Relaxed structures: Fm-3m LiF(100) on P63/mmc MgMoN2(10-12)

4 cells of LiF(100) on 1 of MgMoN2(10-12), with [011] along [1-210]; the film is strained by +3.8% and +3.6% in the plane and −2.0% along its normal. The learned potential PET-MAD placed the film on the substrate, for up to three pairs of terminations. DFT then relaxed up to 6 Å on each side of the interface, with the rest of the substrate held and the rest of the film rigid, and the same atoms of each slab alone.

The interface (36 F, 36 Li, 20 Mg, 20 Mo and 40 N atoms), relaxed in r2SCAN+rVV10:
152
Lattice="2.9063 0 0 0 11.6483 0 0 0 53.76" pbc="T T F"
N 1.452 8.853 6.992
N 0 0.19 7.97
Mo 1.456 10.308 7.982
Mg 1.454 1.771 8.142
Mg 2.906 7.703 8.056
N 0.001 3.385 8.335
Mo 1.46 4.795 8.755
N 0 9.605 9.307
N 1.455 6.783 9.461
Mo 0.002 11.52 10.201
N 1.455 1.378 10.332
Mg 0.003 2.894 10.498
Mg 1.454 8.72 10.517
N 1.455 4.501 10.687
Mo 0.002 6.049 10.859
N 1.453 10.711 11.484
N 0.001 7.923 11.84
Mo 1.453 0.941 12.399
N 0 2.469 12.588
Mg 1.453 4.035 12.768
Mg 0 9.859 12.768
N 0 5.6 12.949
Mo 1.453 7.128 13.147
N 0 0.138 13.705
N 1.453 9.018 14.101
Mo 0 2.029 14.66
N 1.453 3.557 14.858
Mg 0 5.122 15.038
Mg 1.453 10.946 15.038
N 1.453 6.688 15.218
Mo 0 8.216 15.416
N 1.453 1.226 15.975
N 0 10.106 16.371
Mo 1.453 3.116 16.93
N 0 4.644 17.128
Mg 0 0.386 17.308
Mg 1.453 6.21 17.308
N 0 7.775 17.488
Mo 1.453 9.303 17.686
N 0 2.314 18.245
N 1.453 11.194 18.641
Mo 0 4.204 19.2
N 1.453 5.732 19.398
Mg 1.453 1.473 19.578
Mg 0 7.298 19.578
N 1.453 8.863 19.758
Mo 0 10.391 19.956
N 1.453 3.401 20.515
N 0 0.633 20.911
Mo 1.453 5.292 21.469
N 0 6.82 21.667
Mg 0 2.561 21.848
Mg 1.453 8.385 21.848
N 0 9.951 22.028
Mo 1.453 11.479 22.226
N 0 4.489 22.784
N 1.453 1.721 23.18
Mo 0 6.38 23.739
N 1.453 7.908 23.937
Mg 1.453 3.649 24.117
Mg 0 9.473 24.117
N 1.455 11.037 24.293
Mo 0.003 0.909 24.487
N 1.448 5.583 25.049
N 0.004 2.783 25.428
Mo 1.448 7.471 26.017
N 0.001 9.017 26.217
Mg 2.885 4.78 26.375
Mg 1.463 10.601 26.436
N 0.01 0.474 26.567
Mo 1.46 1.972 26.729
N 2.886 6.703 27.354
N 1.422 3.87 27.606
Mo 0.006 8.667 28.186
N 1.486 10.096 28.592
Mg 1.343 5.954 28.767
Mg 0.053 0.027 28.869
N 1.502 1.671 28.855
Mo 0.004 3.174 28.921
N 2.706 4.763 29.75
F 0.135 11.618 30.913
Li 1.63 10.095 30.983
F 0.254 2.648 31.15
Li 1.663 1.389 31.191
Li 1.273 4.604 31.217
F 0.203 8.932 31.226
Li 2.103 7.417 31.439
F 0.68 6.33 31.493
F 1.706 1.468 33.134
Li 0.23 2.949 33.147
F 1.74 4.405 33.115
Li 0.245 0.031 33.187
Li 0.363 8.91 33.208
F 1.712 10.352 33.168
Li 0.382 6.013 33.276
F 1.914 7.513 33.343
F 0.285 0.118 35.143
Li 1.732 1.535 35.132
F 0.29 2.997 35.11
Li 1.762 4.45 35.12
F 0.344 5.908 35.153
Li 1.813 7.452 35.187
F 0.347 8.902 35.188
Li 1.758 10.314 35.151
Li 0.315 0.113 37.095
F 1.768 1.569 37.095
Li 0.315 3.025 37.095
F 1.768 4.481 37.095
Li 0.315 5.937 37.095
F 1.768 7.393 37.095
Li 0.315 8.849 37.095
F 1.768 10.305 37.095
F 0.315 0.113 39.038
Li 1.768 1.569 39.038
F 0.315 3.025 39.038
Li 1.768 4.481 39.038
F 0.315 5.937 39.038
Li 1.768 7.393 39.038
F 0.315 8.849 39.038
Li 1.768 10.305 39.038
Li 0.315 0.113 40.981
F 1.768 1.569 40.981
Li 0.315 3.025 40.981
F 1.768 4.481 40.981
Li 0.315 5.937 40.981
F 1.768 7.393 40.981
Li 0.315 8.849 40.981
F 1.768 10.305 40.981
F 0.315 0.113 42.923
Li 1.768 1.569 42.923
F 0.315 3.025 42.923
Li 1.768 4.481 42.923
F 0.315 5.937 42.923
Li 1.768 7.393 42.923
F 0.315 8.849 42.923
Li 1.768 10.305 42.923
Li 0.326 0.119 44.88
F 1.768 1.566 44.869
Li 0.326 3.031 44.88
F 1.768 4.479 44.869
Li 0.326 5.943 44.88
F 1.768 7.391 44.869
Li 0.326 8.855 44.88
F 1.768 10.303 44.869
Li 1.77 1.569 46.779
Li 1.77 4.481 46.779
Li 1.77 7.393 46.779
Li 1.77 10.305 46.779
F 0.319 0.111 46.857
F 0.319 3.023 46.857
F 0.319 5.936 46.857
F 0.319 8.848 46.857

The strained slab of Fm-3m LiF(100) alone (36 F and 36 Li atoms), relaxed in r2SCAN+rVV10:
72
Lattice="2.9063 0 0 0 11.6483 0 0 0 28.8" pbc="T T F"
F 0.405 2.91 6.595
F 0.402 5.823 6.596
F 0.411 8.735 6.595
F 0.408 11.647 6.595
Li 1.861 1.447 6.655
Li 1.854 4.358 6.655
Li 1.859 7.271 6.655
Li 1.856 10.183 6.655
F 1.86 1.454 8.567
Li 0.403 2.908 8.555
F 1.857 4.365 8.567
Li 0.398 5.82 8.554
F 1.861 7.279 8.567
Li 0.403 8.732 8.555
F 1.862 10.191 8.567
Li 0.405 11.644 8.554
Li 1.855 1.453 10.512
F 0.406 2.91 10.511
Li 1.853 4.365 10.512
F 0.406 5.823 10.511
Li 1.854 7.278 10.512
F 0.407 8.735 10.511
Li 1.855 10.19 10.512
F 0.407 11.647 10.511
Li 0.404 -0.001 12.458
F 1.857 1.455 12.458
Li 0.404 2.911 12.458
F 1.857 4.367 12.458
Li 0.404 5.823 12.458
F 1.857 7.279 12.458
Li 0.404 8.735 12.458
F 1.857 10.191 12.458
F 0.404 -0.001 14.401
Li 1.857 1.455 14.401
F 0.404 2.911 14.401
Li 1.857 4.367 14.401
F 0.404 5.823 14.401
Li 1.857 7.279 14.401
F 0.404 8.735 14.401
Li 1.857 10.191 14.401
Li 0.404 -0.001 16.344
F 1.857 1.455 16.344
Li 0.404 2.911 16.344
F 1.857 4.367 16.344
Li 0.404 5.823 16.344
F 1.857 7.279 16.344
Li 0.404 8.735 16.344
F 1.857 10.191 16.344
F 0.404 -0.001 18.287
Li 1.857 1.455 18.287
F 0.404 2.911 18.287
Li 1.857 4.367 18.287
F 0.404 5.823 18.287
Li 1.857 7.279 18.287
F 0.404 8.735 18.287
Li 1.857 10.191 18.287
Li 0.416 0.005 20.244
F 1.858 1.453 20.232
Li 0.416 2.918 20.244
F 1.858 4.365 20.232
Li 0.416 5.83 20.244
F 1.858 7.277 20.232
Li 0.416 8.742 20.244
F 1.858 10.189 20.232
Li 1.859 1.455 22.142
Li 1.859 4.367 22.142
Li 1.859 7.279 22.142
Li 1.859 10.191 22.142
F 0.408 2.91 22.22
F 0.408 5.822 22.22
F 0.408 8.734 22.22
F 0.408 11.646 22.22
